Relaxed crystal structures

Fe8Ga (I4/mmm), relaxed in r2SCAN:
{"group": "I4/mmm", "cell": {"a": 8.518, "c": 2.968}, "sites": [["Fe", "8h", 0.3305, 0.3305, 0], ["Fe", "8i", 0.3337, 0, 0], ["Ga", "2a", 0, 0, 0]]}

W6Fe7 (R-3m), relaxed in r2SCAN:
{"group": "R-3m", "cell": {"a": 4.777, "c": 26.122}, "sites": [["W", "6c", 0, 0, 0.1679], ["W", "6c", 0, 0, 0.3487], ["W", "6c", 0, 0, 0.4521], ["Fe", "3a", 0, 0, 0], ["Fe", "18h", 0.1656, 0.8344, 0.7429]]}

Fe2Si (P-3m1), relaxed in r2SCAN:
{"group": "P-3m1", "cell": {"a": 3.898, "c": 4.813}, "sites": [["Fe", "1a", 0, 0, 0], ["Fe", "1b", 0, 0, 0.5], ["Fe", "2d", "1/3", "2/3", 0.1789], ["Si", "2d", "1/3", "2/3", 0.6797]]}

Fe8Ga (R-3), relaxed in r2SCAN:
{"group": "R-3", "cell": {"a": 7.033, "c": 7.505}, "sites": [["Ga", "3a", 0, 0, 0], ["Fe", "6c", 0, 0, 0.3344], ["Fe", "18f", 0.3384, 0.0008, 0.1137]]}

Fe5Ni3 (P4/mmm), relaxed in r2SCAN:
{"group": "P4/mmm", "cell": {"a": 2.506, "c": 14.486}, "sites": [["Fe", "1a", 0, 0, 0], ["Ni", "2h", 0.5, 0.5, 0.1224], ["Fe", "2g", 0, 0, 0.2444], ["Fe", "2h", 0.5, 0.5, 0.3782], ["Ni", "1b", 0, 0, 0.5]]}
